Relaxed surfaces of Ba2NbO4 (I4/mmm)

Miller indices refer to the conventional cell with roughly a = 4.1 Å, c = 13.4 Å. A slab's termination, or an adsorbate's site, needn't be the most stable one. Unless it was free, the lattice is the bulk crystal's, which may come from another functional.

A (001) slab with F added as an adsorbate (Ba16FNb8O32, net moment 0.5 μB), relaxed in r2SCAN with the first 28 atoms held:
57
Lattice="8.1889 0 0 0 8.1889 0 0 0 26.6757" pbc="T T F"
Ba 0 0 6.732
Ba 4.094 0 6.732
Ba 0 4.094 6.732
Ba 4.094 4.094 6.732
O 2.047 2.047 6.754
O 6.142 2.047 6.754
O 2.047 6.142 6.754
O 6.142 6.142 6.754
O 2.047 0 8.729
O 6.142 0 8.729
O 0 2.047 8.729
Nb 2.047 2.047 8.725
O 4.094 2.047 8.729
Nb 6.142 2.047 8.725
O 2.047 4.094 8.729
O 6.142 4.094 8.729
O 0 6.142 8.729
Nb 2.047 6.142 8.725
O 4.094 6.142 8.729
Nb 6.142 6.142 8.725
Ba 0 0 10.697
Ba 4.094 0 10.697
Ba 0 4.094 10.697
Ba 4.094 4.094 10.697
O 2.047 2.047 10.79
O 6.142 2.047 10.79
O 2.047 6.142 10.79
O 6.142 6.142 10.79
O 0.069 0 13.371
O 4.026 0 13.371
O 4.108 4.094 13.405
O 8.176 4.094 13.405
Ba 2.047 2.06 13.5
Ba 6.142 2.086 13.476
Ba 2.047 6.129 13.5
Ba 6.142 6.103 13.476
O 6.142 0 15.254
Nb 4.105 0 15.414
Nb 8.178 0 15.414
O 0 2.051 15.437
O 4.094 2.051 15.437
O 2.047 4.094 15.431
O 0 6.138 15.437
O 4.094 6.138 15.437
O 2.047 0 15.534
Nb 0.026 4.094 15.487
Nb 4.068 4.094 15.487
O 6.142 4.094 15.471
O 4.321 0 17.34
O 7.962 0 17.34
Ba 6.142 2.034 17.375
O 0.003 4.094 17.445
O 4.092 4.094 17.445
Ba 6.142 6.155 17.375
Ba 2.047 1.918 17.58
Ba 2.047 6.271 17.58
F 2.047 0 19.202
